Relaxed structures from a DFT study of these cases:
- an O vacancy with added 2 H near the interface of amorphous HfO2 on amorphous In2O3
- an O vacancy near the interface of amorphous HfO2 on amorphous In2O3

They can include metastable forms and reference structures, such as a clean host or a free molecule. Learned potentials proposed many of the starting structures, and made any amorphous part.

A periodic cell (H2Hf40In52O157, charge +2), relaxed in r2SCAN:
251
Lattice="11 0 0 0 11 0 0 0 26.2338" pbc="T T T"
O 10.878 9.498 0.002
Hf 7.722 8.137 0.209
Hf 5.644 5.439 0.317
O 9.528 7.168 0.284
O 5.823 9.466 0.28
O 10.96 4.578 0.418
In 1.82 5.663 0.504
O 3.93 6.391 0.51
O 1.041 0.836 0.581
In 9.813 0.231 0.655
O 7.705 0.896 0.759
O 2.692 3.669 1
O 2.763 9.669 1.124
In 4.276 8.262 1.326
In 5.699 0.34 1.404
In 0.73 2.902 1.404
O 3.754 1.271 1.604
O 6.526 7.155 1.611
O 8.668 9.379 1.644
O 9.876 1.999 1.919
In 10.748 8.317 1.862
In 7.89 2.868 2.032
O 1.525 7.197 2.033
O 5.6 4.587 2.11
In 2.098 0.149 2.455
O 6.082 2.007 2.66
In 4.191 3.067 2.679
O 0.954 4.717 2.914
O 0.202 10.152 3.06
O 8.181 4.69 3.177
O 1.315 1.939 3.305
In 7.499 9.238 3.304
O 5.616 10.183 3.254
O 4.306 7.454 3.352
In 6.305 6.046 3.45
In 10.12 5.367 3.575
In 2.373 6.415 3.731
O 10.013 7.47 3.704
In 10.257 1.464 3.956
O 8.228 1.991 4.087
O 3.497 4.518 4.136
O 7.106 7.644 4.471
O 2.677 10.558 4.505
In 6.332 0.95 4.591
O 4.336 2.01 4.649
In 1.587 3.585 4.628
In 4.254 9.046 4.795
O 10.407 3.451 4.913
In 0.784 9.569 5.019
O 7.91 10.434 4.954
O 2.252 8.035 5.198
In 8.138 3.736 5.284
O 6.324 5.089 5.405
O 1.309 5.589 5.539
In 8.898 7.576 5.575
O 10.705 0.459 5.707
O 9.194 5.555 5.679
In 4.771 3.715 5.807
In 3.227 0.863 6.124
O 5.112 10.684 6.139
O 6.698 2.454 6.221
O 1.869 2.559 6.418
O 10.351 8.868 6.475
O 4.59 7.922 6.625
In 8.987 10.547 6.688
In 10.778 4.845 6.837
In 2.61 6.746 6.91
O 4.112 5.203 7.204
In 5.967 6.349 7.184
O 7.574 7.918 7.169
In 0.333 1.594 7.492
O 4.24 2.328 7.475
O 1.881 10.868 7.588
O 9.844 3.143 7.703
In 5.717 9.372 7.828
In 6.076 1.448 7.931
O 1.478 4.988 8.144
O 7.419 10.791 8.118
O 10.125 0.118 8.427
O 1.56 7.701 8.431
In 2.985 3.653 8.482
O 9.819 6.005 8.505
O 7.192 5.162 8.619
In 0.413 9.393 8.555
O 4.713 10.941 8.985
In 8.184 7.258 9.083
O 5.938 7.698 9.094
O 1.566 2.132 9.264
In 8.987 4.043 9.385
In 2.714 0.321 9.548
In 0.634 6.177 9.58
O 9.621 8.829 9.687
O 6.521 2.284 9.776
In 8.644 10.83 10.045
O 4.047 4.282 10.104
In 6.06 4.349 10.2
O 1.403 9.98 10.46
O 10.639 4.543 10.614
O 9.431 1.853 10.659
In 5.465 0.775 10.895
In 0.47 2.694 10.93
O 6.633 9.996 10.881
O 7.95 7.305 11.189
O 3.58 7.355 11.23
In 5.673 7.95 11.158
O 7.946 4.248 11.286
O 3.493 1.122 11.367
O 0.598 7.021 11.44
O 5.798 5.846 11.701
In 9.763 8.22 11.768
O 1.952 4.151 11.874
In 2.027 8.549 11.875
In 3.729 5.363 11.957
H 1.201 0.616 12.196
O 8.954 10.218 12.156
In 8.182 2.456 12.314
O 6.595 1.181 12.557
O 0.975 1.469 12.611
In 0.254 5.239 12.735
In 7.684 5.837 12.741
In 3.045 2.402 13.06
O 4.639 3.678 13.094
H 10.319 3.705 13.111
O 5.837 8.56 13.201
O 0.204 8.976 13.222
In 7.031 10.23 13.159
O 9.588 6.657 13.314
O 3.132 9.002 13.562
In 10.091 10.675 13.849
O 9.328 1.645 13.916
O 7.311 3.521 14.082
O 4.058 6.017 14.175
O 1.664 3.658 14.382
O 0.929 6.252 14.485
O 3.633 0.989 14.553
O 6.829 6.012 14.611
Hf 0.149 2.524 14.803
Hf 5.481 4.327 14.8
Hf 4.535 8.033 14.762
In 2.251 10.37 14.815
O 8.961 9.181 14.907
Hf 10.552 7.688 14.968
O 7.007 0.294 15.115
O 0.533 0.465 15.134
Hf 2.492 5.413 15.515
Hf 7.951 2.234 15.551
O 9.729 3.645 15.646
O 1.097 8.729 15.713
O 3.679 3.833 15.949
O 6.163 8.368 15.887
O 3.854 9.713 16.059
Hf 4.925 0.627 16.152
O 5.938 2.588 16.166
O 9.35 6.489 16.251
O 3.32 7.141 16.307
O 9.227 0.925 16.476
Hf 7.228 6.853 16.471
Hf 8.173 10.146 16.62
O 0.889 2.356 16.69
O 5.756 5.38 16.718
Hf 9.421 4.704 17.316
O 1.737 5.008 17.338
O 10.179 9.765 17.283
O 8.035 3.221 17.434
Hf 2.296 8.514 17.364
O 6.216 10.664 17.419
Hf 0.078 0.648 17.552
O 3.701 1.179 17.597
Hf 2.598 3.071 17.662
O 8.01 8.385 17.751
O 1.688 10.425 17.815
Hf 6.263 4 18.011
O 0.695 7.449 18.11
O 7.712 5.612 18.251
O 4.43 3.424 18.556
O 10.629 4.428 18.805
O 8.316 10.558 18.832
Hf 10.052 8.554 18.894
O 1.511 1.611 19.02
O 10.069 1.56 19.085
Hf 6.526 9.698 19.136
O 3.215 9.001 19.182
O 5.878 7.817 19.344
Hf 2.956 0.127 19.383
Hf 1.234 5.791 19.36
O 2.144 3.858 19.62
O 3.173 6.218 19.564
O 9.055 7.177 19.947
O 4.972 10.751 19.909
O 6.156 4.468 20.076
Hf 0.251 2.905 20.161
Hf 7.164 6.397 20.227
O 10.495 9.921 20.263
Hf 8.898 0.619 20.462
Hf 4.112 3.665 20.529
Hf 4.04 7.633 20.498
O 7.192 1.817 20.639
O 0.49 7.448 20.584
O 3.686 1.702 20.802
O 7.151 10.228 21.095
O 0.317 4.908 21.175
O 1.957 10.722 21.208
O 8.445 5.123 21.318
O 9.582 2.489 21.378
O 5.493 6.641 21.5
Hf 5.623 0.784 21.569
Hf 0.869 9.087 21.741
Hf 9.913 6.518 21.846
Hf 7.459 3.495 21.874
O 1.098 2.452 22.004
O 3.202 4.709 21.981
O 7.802 7.584 22.02
O 2.792 8.045 22.02
O 5.373 2.865 22.176
O 9.309 0.117 22.404
O 10.024 8.514 22.637
O 4.257 10.907 22.741
Hf 2.476 1.051 22.826
Hf 8.05 9.544 22.891
Hf 1.332 4.432 23.018
O 6.465 4.788 23.223
O 0.692 6.466 23.168
Hf 10.234 1.769 23.312
Hf 6.466 6.812 23.38
O 6.779 0.339 23.543
O 8.225 2.804 23.565
Hf 4.445 4.386 23.62
O 6.163 8.838 23.661
O 0.815 0.577 23.828
O 2.991 2.811 23.817
O 1.178 9.032 23.814
O 9.265 6.266 23.908
O 4.547 6.432 23.944
O 10.777 3.642 24.013
Hf 2.627 7.303 23.993
O 2.496 5.217 24.519
Hf 5.027 10.301 24.552
Hf 10.477 7.867 24.684
O 8.595 9.008 24.801
O 3.136 0.422 24.871
O 3.53 8.894 24.943
O 9.354 1.129 25.053
Hf 7.417 1.76 25.114
In 9.392 4.71 25.307
O 6.913 6.555 25.398
O 4.978 3.858 25.51
O 5.47 1.12 25.605
O 1.279 7.362 25.596
Hf 1.776 10.087 25.555
In 3.528 2.236 25.878
O 7.786 3.643 26.215

A periodic cell (H2Hf40In52O157, charge +4), relaxed in r2SCAN:
251
Lattice="11 0 0 0 11 0 0 0 26.2338" pbc="T T T"
O 7.756 3.697 0
O 10.861 9.521 -0.002
Hf 7.703 8.158 0.2
Hf 5.689 5.417 0.322
O 9.517 7.181 0.275
O 5.81 9.468 0.286
O 10.958 4.599 0.446
In 1.834 5.67 0.463
O 3.962 6.369 0.501
O 1.019 0.857 0.597
In 9.795 0.252 0.661
O 7.689 0.931 0.769
O 2.681 3.681 1.016
O 2.735 9.674 1.124
In 4.239 8.257 1.283
In 5.688 0.344 1.409
In 0.718 2.918 1.426
O 3.743 1.28 1.613
O 6.566 7.142 1.625
O 8.656 9.39 1.645
In 10.737 8.309 1.836
O 9.859 2.018 1.952
In 7.868 2.869 2.047
O 1.51 7.174 2.025
O 5.61 4.563 2.121
In 2.082 0.158 2.45
O 6.073 1.992 2.7
In 4.186 3.063 2.692
O 0.934 4.703 2.98
O 0.18 10.152 3.049
O 8.178 4.676 3.216
O 1.299 1.934 3.34
O 4.291 7.431 3.328
In 7.463 9.205 3.28
O 5.597 10.175 3.259
In 6.268 6.041 3.45
In 10.102 5.371 3.591
In 2.362 6.383 3.721
O 10.017 7.479 3.721
In 10.245 1.462 3.976
O 8.215 1.975 4.141
O 3.492 4.49 4.164
O 7.059 7.634 4.491
O 2.653 10.534 4.503
In 6.325 0.919 4.612
O 4.332 1.983 4.686
In 1.585 3.562 4.671
In 4.242 9.018 4.766
O 10.402 3.431 5.013
In 0.762 9.525 4.969
O 7.891 10.383 4.96
O 2.24 8.009 5.193
In 8.115 3.733 5.301
O 6.305 5.058 5.403
O 1.329 5.561 5.598
In 8.864 7.581 5.553
O 10.687 0.446 5.732
O 9.175 5.561 5.729
In 4.768 3.67 5.839
In 3.222 0.815 6.112
O 5.092 10.621 6.13
O 6.684 2.438 6.294
O 1.881 2.525 6.476
O 10.332 8.86 6.469
O 4.584 7.862 6.612
In 8.957 10.567 6.684
In 10.767 4.821 6.85
In 2.629 6.728 6.909
In 5.976 6.316 7.148
O 4.109 5.144 7.241
O 7.576 7.923 7.183
In 0.297 1.578 7.508
O 4.225 2.22 7.56
O 1.839 10.8 7.593
O 9.854 3.138 7.818
In 5.74 9.311 7.784
In 6.093 1.431 8.015
O 7.413 10.775 8.143
O 1.434 4.918 8.203
In 0.331 9.294 8.413
O 10.116 0.082 8.469
In 2.953 3.596 8.476
O 1.574 7.673 8.455
O 7.212 5.138 8.559
O 9.851 5.996 8.61
O 4.699 10.812 8.975
In 8.176 7.26 9.096
O 5.947 7.643 9.103
O 1.495 2.08 9.319
In 2.712 0.317 9.435
In 9.049 4.141 9.431
In 0.696 6.127 9.636
O 9.643 8.791 9.725
O 6.46 2.185 9.964
O 4.026 4.211 10.105
In 6.02 4.382 10.084
In 8.645 10.742 10.094
O 1.399 9.887 10.494
In 5.375 0.501 10.895
O 10.611 4.483 10.864
O 6.713 9.885 10.876
O 9.39 1.667 10.972
H 0.844 10.475 11.03
In 0.486 2.614 11.053
O 7.904 4.23 11.198
O 7.982 7.21 11.216
O 3.586 7.298 11.248
In 5.695 7.865 11.172
O 3.414 0.96 11.3
O 0.613 7.024 11.435
O 5.816 5.769 11.704
In 9.759 8.14 11.817
O 1.997 4.156 11.897
In 3.766 5.301 11.978
In 7.622 2.401 12.069
In 2.064 8.405 12.053
O 8.963 10.126 12.251
O 6.312 0.979 12.653
H 9.617 1.618 12.663
In 0.415 5.306 12.798
In 7.72 5.737 12.764
O 0.954 1.723 12.881
In 3.054 2.257 12.945
O 4.58 3.605 13.107
O 5.862 8.457 13.2
O 0.24 8.962 13.205
In 7.06 10.11 13.238
O 9.668 6.512 13.345
O 9.404 1.66 13.646
O 3.227 9.065 13.577
O 7.239 3.45 13.922
In 10.146 10.614 13.924
O 4.117 6.014 14.206
O 1.158 6.569 14.345
O 1.254 4.053 14.418
O 3.615 1.014 14.563
O 6.921 5.911 14.65
Hf 0.182 2.485 14.795
Hf 5.424 4.329 14.799
Hf 4.558 8.04 14.813
In 2.276 10.391 14.82
O 9.005 9.129 14.935
Hf 10.614 7.694 15.02
O 7.077 0.292 15.091
O 0.553 0.43 15.194
Hf 7.915 2.255 15.472
O 9.631 3.608 15.472
Hf 2.475 5.488 15.528
O 1.099 8.799 15.759
O 3.587 3.837 15.863
O 6.217 8.352 15.861
O 5.924 2.61 16.107
O 3.873 9.735 16.08
Hf 4.903 0.653 16.166
O 9.429 6.45 16.245
O 9.287 0.96 16.294
O 3.332 7.185 16.325
Hf 7.281 6.838 16.475
O 0.914 2.397 16.648
Hf 8.189 10.173 16.639
O 5.746 5.389 16.722
Hf 9.444 4.64 17.241
O 1.722 5.054 17.331
O 10.171 9.837 17.323
O 8.023 3.188 17.356
Hf 2.321 8.559 17.406
O 6.205 10.662 17.374
Hf 0.095 0.675 17.543
O 3.692 1.223 17.588
Hf 2.588 3.115 17.676
O 8.063 8.387 17.727
O 1.691 10.457 17.852
Hf 6.282 4.014 18.01
O 0.704 7.486 18.091
O 7.768 5.584 18.211
O 4.426 3.479 18.524
O 10.624 4.43 18.761
O 8.257 10.654 18.783
Hf 10.07 8.557 18.903
O 1.507 1.668 18.992
O 10.059 1.592 19.051
Hf 6.496 9.75 19.137
O 3.257 9.06 19.192
O 5.892 7.853 19.332
Hf 2.953 0.178 19.412
Hf 1.215 5.823 19.354
O 3.145 6.283 19.53
O 2.142 3.904 19.614
O 9.047 7.201 19.943
O 4.979 10.834 19.893
O 6.16 4.501 20.048
Hf 0.234 2.938 20.157
Hf 7.165 6.426 20.218
O 10.451 9.952 20.262
Hf 8.888 0.651 20.448
Hf 4.111 3.706 20.519
Hf 4.037 7.658 20.5
O 7.183 1.859 20.639
O 0.47 7.496 20.56
O 3.668 1.752 20.799
O 7.152 10.262 21.078
O 0.296 4.939 21.151
O 1.93 10.766 21.198
O 8.436 5.152 21.315
O 9.575 2.512 21.366
O 5.49 6.655 21.475
Hf 5.623 0.832 21.582
Hf 0.848 9.127 21.739
Hf 9.899 6.548 21.848
Hf 7.452 3.53 21.882
O 1.086 2.489 21.997
O 3.193 4.74 21.965
O 7.79 7.608 22.013
O 2.774 8.089 22
O 5.364 2.908 22.164
O 9.292 0.153 22.4
O 10.01 8.544 22.633
O 4.238 10.944 22.734
Hf 2.459 1.091 22.832
Hf 8.043 9.575 22.884
Hf 1.319 4.46 23.006
O 0.692 6.499 23.139
O 6.452 4.822 23.225
Hf 10.216 1.8 23.316
Hf 6.442 6.847 23.37
O 6.758 0.384 23.532
O 8.216 2.837 23.57
Hf 4.43 4.42 23.615
O 6.149 8.877 23.645
O 0.799 0.611 23.831
O 2.979 2.844 23.815
O 1.166 9.065 23.807
O 9.27 6.292 23.909
O 4.519 6.472 23.9
O 10.767 3.678 24.013
Hf 2.609 7.337 23.973
O 2.483 5.245 24.51
Hf 5.009 10.33 24.542
Hf 10.463 7.899 24.679
O 8.581 9.035 24.796
O 3.12 0.451 24.874
O 3.515 8.918 24.945
O 9.335 1.165 25.062
Hf 7.4 1.796 25.117
In 9.394 4.749 25.328
O 6.89 6.588 25.385
O 4.973 3.87 25.499
O 5.46 1.131 25.615
O 1.269 7.385 25.587
Hf 1.758 10.113 25.551
In 3.52 2.26 25.882

A periodic cell (H2Hf40In52O157), relaxed in r2SCAN:
251
Lattice="11 0 0 0 11 0 0 0 26.2338" pbc="T T T"
Hf 7.719 8.136 0.21
O 5.835 9.468 0.233
Hf 5.597 5.478 0.306
O 9.525 7.149 0.259
O 10.975 4.575 0.392
In 1.811 5.678 0.548
O 3.901 6.443 0.491
O 1.048 0.83 0.558
In 9.825 0.228 0.659
O 7.714 0.875 0.743
O 2.697 3.678 0.98
O 2.78 9.674 1.101
In 5.708 0.344 1.39
In 0.736 2.908 1.402
In 4.309 8.287 1.381
O 3.758 1.275 1.583
O 6.488 7.17 1.586
O 8.673 9.364 1.625
O 9.877 2.006 1.895
In 10.747 8.325 1.871
In 7.896 2.89 2.033
O 1.53 7.223 2.042
O 5.59 4.604 2.079
In 2.108 0.15 2.451
O 6.086 2.017 2.628
In 4.196 3.071 2.676
O 0.962 4.729 2.886
O 0.195 10.169 3.031
O 8.179 4.718 3.15
O 5.602 10.156 3.193
O 1.317 1.947 3.283
In 7.511 9.264 3.31
In 6.305 6.048 3.448
O 4.313 7.439 3.366
In 10.124 5.371 3.584
In 2.371 6.426 3.748
O 10.019 7.475 3.696
In 10.249 1.472 3.946
O 8.224 2.023 4.065
O 3.5 4.52 4.125
O 7.119 7.651 4.45
O 2.678 10.565 4.48
In 6.329 0.967 4.589
O 4.347 2.01 4.632
In 1.593 3.589 4.618
In 4.25 9.045 4.806
O 10.413 3.463 4.882
O 7.907 10.477 4.936
In 0.782 9.587 5.016
O 2.247 8.047 5.201
In 8.142 3.745 5.301
O 6.328 5.093 5.394
O 1.312 5.59 5.534
In 8.9 7.585 5.579
O 10.702 0.465 5.692
O 9.202 5.563 5.676
In 4.775 3.716 5.807
In 3.238 0.859 6.122
O 5.111 10.671 6.112
O 6.705 2.46 6.222
O 1.883 2.562 6.404
O 10.353 8.877 6.48
O 4.583 7.916 6.633
In 8.979 10.554 6.688
In 10.784 4.858 6.844
In 2.617 6.757 6.922
O 4.113 5.198 7.209
In 5.968 6.349 7.185
O 7.565 7.929 7.165
In 0.338 1.602 7.478
O 4.255 2.325 7.472
O 1.882 10.868 7.577
O 9.843 3.153 7.691
In 5.71 9.376 7.83
In 6.099 1.468 7.952
O 7.418 10.79 8.141
O 1.481 4.995 8.154
O 10.133 0.132 8.425
In 2.997 3.657 8.475
O 9.822 6.017 8.516
O 1.582 7.714 8.457
In 0.411 9.399 8.538
O 7.202 5.166 8.626
O 4.71 10.951 8.991
In 8.18 7.273 9.083
O 5.94 7.694 9.103
O 1.578 2.14 9.257
In 8.995 4.053 9.387
In 2.706 0.318 9.545
In 0.636 6.194 9.585
O 9.622 8.838 9.694
O 6.525 2.29 9.816
In 8.656 10.847 10.034
O 4.051 4.273 10.117
In 6.069 4.361 10.201
O 1.381 9.996 10.475
O 10.648 4.554 10.634
O 9.438 1.866 10.675
In 5.444 0.78 10.902
In 0.473 2.688 10.915
O 6.576 9.981 10.935
O 3.577 7.349 11.245
O 7.947 7.321 11.205
In 5.662 7.954 11.163
O 7.955 4.262 11.316
O 3.467 1.11 11.395
O 0.602 7.027 11.461
O 5.793 5.846 11.72
In 9.767 8.232 11.763
O 1.956 4.137 11.901
In 2.032 8.564 11.856
In 3.725 5.356 11.951
H 1.159 0.632 12.241
O 8.933 10.221 12.172
In 8.153 2.447 12.302
O 6.559 1.189 12.587
O 0.947 1.491 12.652
In 0.253 5.243 12.729
In 7.684 5.857 12.743
In 3.04 2.4 13.056
O 4.634 3.676 13.12
In 7 10.226 13.141
H 10.333 3.726 13.18
O 5.841 8.527 13.242
O 0.197 8.988 13.245
O 9.589 6.669 13.329
O 3.127 8.986 13.57
O 9.312 1.652 13.921
In 10.065 10.676 13.862
O 7.302 3.516 14.105
O 4.064 6.01 14.196
O 1.677 3.654 14.41
O 0.928 6.243 14.501
O 3.62 0.984 14.568
O 6.845 6.007 14.631
Hf 0.15 2.523 14.79
Hf 5.484 4.326 14.807
Hf 4.531 8.022 14.767
In 2.235 10.362 14.797
O 8.959 9.17 14.942
Hf 10.551 7.686 14.965
O 6.999 0.29 15.132
O 0.52 0.458 15.152
Hf 2.492 5.402 15.516
Hf 7.946 2.226 15.553
O 9.733 3.635 15.661
O 1.095 8.728 15.725
O 6.14 8.35 15.928
O 3.686 3.827 15.97
Hf 4.918 0.622 16.149
O 3.832 9.706 16.067
O 5.934 2.578 16.186
O 9.355 6.489 16.269
O 3.317 7.125 16.325
O 9.225 0.919 16.478
Hf 7.226 6.848 16.483
Hf 8.168 10.147 16.629
O 0.893 2.354 16.691
O 5.753 5.377 16.733
Hf 9.422 4.699 17.317
O 1.737 5 17.344
O 10.175 9.767 17.303
O 8.035 3.215 17.442
Hf 2.308 8.516 17.358
O 6.191 10.642 17.42
Hf 0.083 0.645 17.543
O 3.698 1.168 17.603
Hf 2.599 3.064 17.659
O 8.013 8.386 17.772
O 1.68 10.416 17.836
Hf 6.262 3.99 18.013
O 0.707 7.44 18.111
O 7.712 5.603 18.257
O 4.434 3.406 18.564
O 10.631 4.422 18.805
O 8.289 10.592 18.817
Hf 10.068 8.534 18.891
O 1.514 1.606 19.023
O 10.075 1.556 19.079
Hf 6.523 9.69 19.133
O 3.224 8.994 19.184
O 5.879 7.805 19.346
Hf 2.958 0.12 19.386
Hf 1.242 5.783 19.356
O 2.15 3.852 19.618
O 3.18 6.211 19.565
O 9.065 7.158 19.941
O 4.973 10.742 19.915
O 6.156 4.462 20.079
Hf 0.256 2.899 20.157
Hf 7.167 6.39 20.227
O 10.48 9.907 20.262
Hf 8.9 0.615 20.451
Hf 4.115 3.651 20.532
Hf 4.044 7.625 20.503
O 7.191 1.811 20.631
O 0.496 7.445 20.581
O 3.681 1.693 20.806
O 7.158 10.219 21.084
O 0.324 4.905 21.169
O 1.951 10.713 21.204
O 8.451 5.112 21.311
O 9.585 2.483 21.366
O 5.496 6.634 21.502
Hf 5.632 0.771 21.576
Hf 0.87 9.08 21.745
Hf 9.916 6.509 21.843
Hf 7.461 3.486 21.866
O 1.103 2.45 21.996
O 3.207 4.707 21.971
O 7.807 7.577 22.004
O 2.791 8.032 22.021
O 5.375 2.852 22.174
O 9.31 0.112 22.394
O 10.025 8.509 22.631
O 4.254 10.896 22.728
Hf 2.482 1.047 22.822
Hf 8.05 9.541 22.882
Hf 1.336 4.428 23.017
O 6.47 4.781 23.206
O 0.686 6.458 23.165
Hf 10.232 1.764 23.306
Hf 6.486 6.804 23.382
O 6.777 0.324 23.52
O 8.222 2.776 23.543
Hf 4.448 4.385 23.616
O 6.157 8.829 23.63
O 0.817 0.57 23.81
O 2.992 2.811 23.807
O 1.176 9.023 23.81
O 9.25 6.263 23.888
O 10.767 3.643 23.995
O 4.565 6.427 23.954
Hf 2.631 7.296 24.004
O 2.507 5.213 24.501
Hf 5.031 10.29 24.547
Hf 10.477 7.866 24.683
O 8.582 8.994 24.787
O 3.14 0.424 24.856
O 3.527 8.901 24.911
O 9.364 1.111 25.039
Hf 7.429 1.757 25.12
In 9.395 4.731 25.313
O 6.924 6.539 25.392
O 4.981 3.867 25.5
O 5.477 1.123 25.581
O 1.276 7.346 25.588
Hf 1.782 10.089 25.556
In 3.534 2.238 25.874
O 7.817 3.61 26.188
O 10.877 9.489 26.212

A periodic cell (H2Hf40In52O157), relaxed in r2SCAN:
251
Lattice="11 0 0 0 11 0 0 0 26.2338" pbc="T T T"
O 9.531 7.139 0.224
Hf 7.703 8.164 0.186
O 5.895 9.483 0.173
Hf 5.576 5.511 0.328
O 0.022 4.607 0.405
In 1.844 5.729 0.549
O 3.915 6.511 0.542
O 1.064 0.841 0.568
In 9.852 0.246 0.663
O 7.74 0.881 0.757
O 2.726 3.701 0.99
O 2.821 9.665 1.104
In 5.731 0.336 1.372
In 0.767 2.933 1.412
In 4.397 8.334 1.521
O 3.784 1.281 1.584
O 6.483 7.209 1.627
O 8.658 9.318 1.645
O 9.889 2.032 1.904
In 10.713 8.303 1.866
In 7.902 2.908 2.056
O 5.607 4.568 2.078
O 1.503 7.23 2.069
In 2.122 0.145 2.439
O 6.115 1.959 2.67
In 4.208 3.049 2.697
O 0.992 4.736 2.929
O 8.237 4.801 2.942
O 5.463 9.935 3.012
O 0.175 10.184 2.982
O 1.351 1.946 3.278
In 7.414 9.166 3.277
O 4.279 7.361 3.449
In 6.423 5.939 3.461
In 10.119 5.336 3.588
In 2.348 6.403 3.776
O 10.082 7.474 3.76
In 10.267 1.49 3.927
O 8.238 2.101 4.142
O 3.525 4.461 4.164
O 7.135 7.577 4.478
O 2.632 10.537 4.485
In 6.348 0.998 4.631
O 4.37 1.953 4.666
In 1.609 3.57 4.65
In 4.186 8.99 4.835
O 7.824 10.466 4.848
O 10.462 3.442 4.877
In 0.721 9.533 4.934
O 2.196 8.035 5.253
O 6.405 4.974 5.427
In 8.267 3.605 5.614
O 9.207 5.503 5.633
O 1.366 5.56 5.591
In 8.912 7.525 5.617
O 10.666 0.45 5.664
In 4.793 3.667 5.831
In 3.208 0.799 6.14
O 5.061 10.589 6.117
O 6.71 2.355 6.338
O 1.871 2.504 6.422
O 10.306 8.908 6.445
In 8.91 10.572 6.613
O 4.562 7.841 6.652
In 10.795 4.922 6.893
In 2.624 6.748 6.989
O 4.145 5.141 7.245
In 5.99 6.29 7.165
O 7.536 7.868 7.164
In 0.303 1.576 7.466
O 4.221 2.259 7.497
O 9.695 3.15 7.531
O 1.827 10.839 7.674
In 5.677 9.288 7.849
In 6.013 1.373 8.034
O 7.361 10.723 8.089
O 1.506 4.999 8.192
O 9.995 6.36 8.252
O 10.066 0.123 8.379
In 0.307 9.316 8.423
In 2.998 3.629 8.482
O 7.278 5.071 8.634
O 1.663 7.773 8.566
In 8.226 7.169 9.06
O 5.946 7.6 9.112
O 4.655 10.847 9.069
O 1.531 2.154 9.263
In 8.811 3.638 9.406
In 2.62 0.308 9.63
In 0.612 6.194 9.607
O 9.599 8.825 9.672
O 6.553 2.237 9.868
In 8.598 10.779 9.976
O 4.025 4.182 10.172
In 6.028 4.379 10.202
O 10.4 4.592 10.373
O 9.386 1.854 10.668
O 1.236 10.129 10.786
In 0.524 2.976 10.876
O 6.739 9.915 10.906
In 5.47 0.611 10.968
O 7.948 7.262 11.178
O 3.608 7.396 11.238
In 5.713 7.95 11.172
O 3.512 1.083 11.403
O 7.856 4.206 11.357
O 0.511 7.07 11.444
O 1.775 4.581 11.699
O 5.769 5.847 11.731
In 9.718 8.226 11.762
In 2.033 8.48 11.924
In 3.698 5.39 11.958
O 9.138 10.338 12.083
In 7.994 2.391 12.283
In 0.098 10.966 12.484
O 0.941 1.892 12.581
O 6.574 0.991 12.657
In 7.683 5.824 12.749
In 0.188 5.386 12.871
In 3.051 2.311 13.067
O 4.541 3.689 13.121
H 10.208 3.87 13.134
O 5.858 8.583 13.23
O 0.208 8.956 13.22
In 7.284 10.101 13.289
O 9.521 6.754 13.371
O 3.126 9.052 13.597
O 9.263 1.674 13.9
H 9.328 0.73 14.107
O 7.242 3.482 14.111
O 4.025 6.054 14.184
O 1.636 3.815 14.321
O 0.484 0.46 14.59
O 3.644 1.03 14.621
O 6.805 6.004 14.612
O 0.85 6.402 14.599
Hf 0.198 2.534 14.67
Hf 5.422 4.358 14.815
Hf 4.519 8.066 14.752
O 8.724 9.179 14.831
In 2.234 10.429 14.869
Hf 10.487 7.964 14.974
O 7.006 0.401 15.193
Hf 2.427 5.48 15.512
Hf 7.928 2.303 15.628
O 9.766 3.62 15.664
O 1.137 8.819 15.737
O 3.633 3.874 15.947
O 6.104 8.39 15.925
O 3.856 9.762 16.102
Hf 4.944 0.638 16.185
O 5.919 2.652 16.246
O 9.334 6.56 16.252
O 3.297 7.17 16.328
Hf 7.22 6.893 16.448
O 9.259 0.962 16.466
O 0.996 2.155 16.528
Hf 8.178 10.184 16.559
O 5.725 5.427 16.714
O 10.175 9.724 17.134
Hf 9.447 4.773 17.272
O 1.66 4.985 17.317
Hf 2.289 8.542 17.386
O 8.046 3.295 17.46
O 6.256 10.714 17.457
Hf 0.036 0.673 17.58
O 3.722 1.203 17.639
Hf 2.586 3.089 17.636
O 7.976 8.432 17.741
O 1.653 10.459 17.835
Hf 6.245 4.054 18.002
O 0.674 7.49 18.119
O 7.695 5.668 18.231
O 4.396 3.495 18.536
O 10.604 4.465 18.805
Hf 9.998 8.616 18.847
O 8.419 10.521 18.832
O 1.49 1.667 18.991
O 10.058 1.614 19.08
Hf 6.577 9.706 19.126
O 3.196 9.045 19.202
O 5.875 7.849 19.343
Hf 2.962 0.162 19.381
Hf 1.213 5.829 19.364
O 3.153 6.277 19.528
O 2.136 3.9 19.613
O 9.059 7.219 19.921
O 4.986 10.738 19.913
O 6.145 4.494 20.067
Hf 0.252 2.953 20.166
Hf 7.167 6.421 20.213
O 10.54 9.953 20.213
Hf 8.908 0.648 20.469
Hf 4.102 3.689 20.517
Hf 4.047 7.662 20.49
O 7.2 1.836 20.609
O 0.503 7.451 20.61
O 3.694 1.727 20.765
O 7.19 10.261 21.067
O 0.315 4.934 21.178
O 1.957 10.764 21.208
O 8.447 5.145 21.288
O 9.588 2.517 21.371
O 5.497 6.663 21.495
Hf 5.63 0.797 21.556
Hf 0.88 9.113 21.724
Hf 9.909 6.548 21.839
Hf 7.461 3.513 21.854
O 1.108 2.492 22.002
O 3.202 4.739 21.97
O 7.811 7.606 21.992
O 2.797 8.063 22.011
O 5.375 2.879 22.153
O 9.335 0.135 22.387
O 10.031 8.546 22.613
O 4.258 10.948 22.726
Hf 2.476 1.076 22.837
Hf 8.052 9.571 22.881
Hf 1.328 4.462 23.033
O 6.475 4.8 23.196
O 0.67 6.483 23.192
Hf 10.235 1.805 23.317
Hf 6.502 6.819 23.377
O 6.787 0.334 23.509
O 8.208 2.768 23.52
Hf 4.454 4.411 23.611
O 6.165 8.845 23.608
O 0.817 0.615 23.82
O 3 2.84 23.815
O 1.181 9.06 23.794
O 9.228 6.299 23.875
O 10.754 3.686 24.009
O 4.576 6.45 23.953
Hf 2.646 7.331 23.99
O 2.514 5.249 24.508
Hf 5.047 10.313 24.536
Hf 10.491 7.897 24.666
O 8.595 9.018 24.779
O 3.145 0.44 24.871
O 3.543 8.932 24.871
O 9.377 1.129 25.043
Hf 7.451 1.786 25.129
In 9.41 4.815 25.37
O 6.913 6.55 25.407
O 4.985 3.909 25.5
O 5.496 1.152 25.582
O 1.307 7.411 25.588
Hf 1.809 10.074 25.573
In 3.552 2.259 25.877
O 7.856 3.607 26.179
O 10.881 9.501 26.216
